Relaxed crystal structures

Y5Rh2Pt2 (Pnma), relaxed in r2SCAN+rVV10:
{"group": "Pnma", "cell": {"a": 7.46, "b": 14.347, "c": 7.524}, "sites": [["Y", "4c", 0.3317, 0.25, 0.9933], ["Y", "8d", 0.1698, 0.1181, 0.3329], ["Y", "8d", 0.0153, 0.0929, 0.8177], ["Pt", "4c", 0.9652, 0.25, 0.1149], ["Pt", "4c", 0.2016, 0.25, 0.6399], ["Rh", "8d", 0.1739, 0.9571, 0.5309]]}

Y5Th2Sc2 (Cmcm), relaxed in r2SCAN+rVV10:
{"group": "Cmcm", "cell": {"a": 10.762, "b": 18.417, "c": 5.645}, "sites": [["Y", "4c", 0, 0.1039, 0.25], ["Y", "4c", 0, 0.4433, 0.25], ["Y", "4c", 0, 0.7767, 0.25], ["Y", "8g", 0.3276, 0.7802, 0.25], ["Th", "8g", 0.3303, 0.1069, 0.25], ["Sc", "8g", 0.3347, 0.4462, 0.25]]}

Lu2Y5Ni2 (C2/c), relaxed in r2SCAN+rVV10:
{"group": "C2/c", "cell": {"a": 22.219, "b": 6.264, "c": 6.832, "beta": 94.4}, "sites": [["Y", "4e", 0, 0.5815, 0.25], ["Y", "8f", 0.0694, 0.0785, 0.1256], ["Y", "8f", 0.1415, 0.6101, 0.0061], ["Lu", "8f", 0.2257, 0.0671, 0.168], ["Ni", "8f", 0.1519, 0.1978, 0.8622]]}

Y5Ru2Rh2 (I4/mmm), relaxed in r2SCAN+rVV10:
{"group": "I4/mmm", "cell": {"a": 3.412, "c": 32.87}, "sites": [["Y", "2a", 0, 0, 0], ["Y", "4e", 0, 0, 0.1037], ["Y", "4e", 0, 0, 0.2039], ["Rh", "4e", 0, 0, 0.4491], ["Ru", "4e", 0, 0, 0.3438]]}
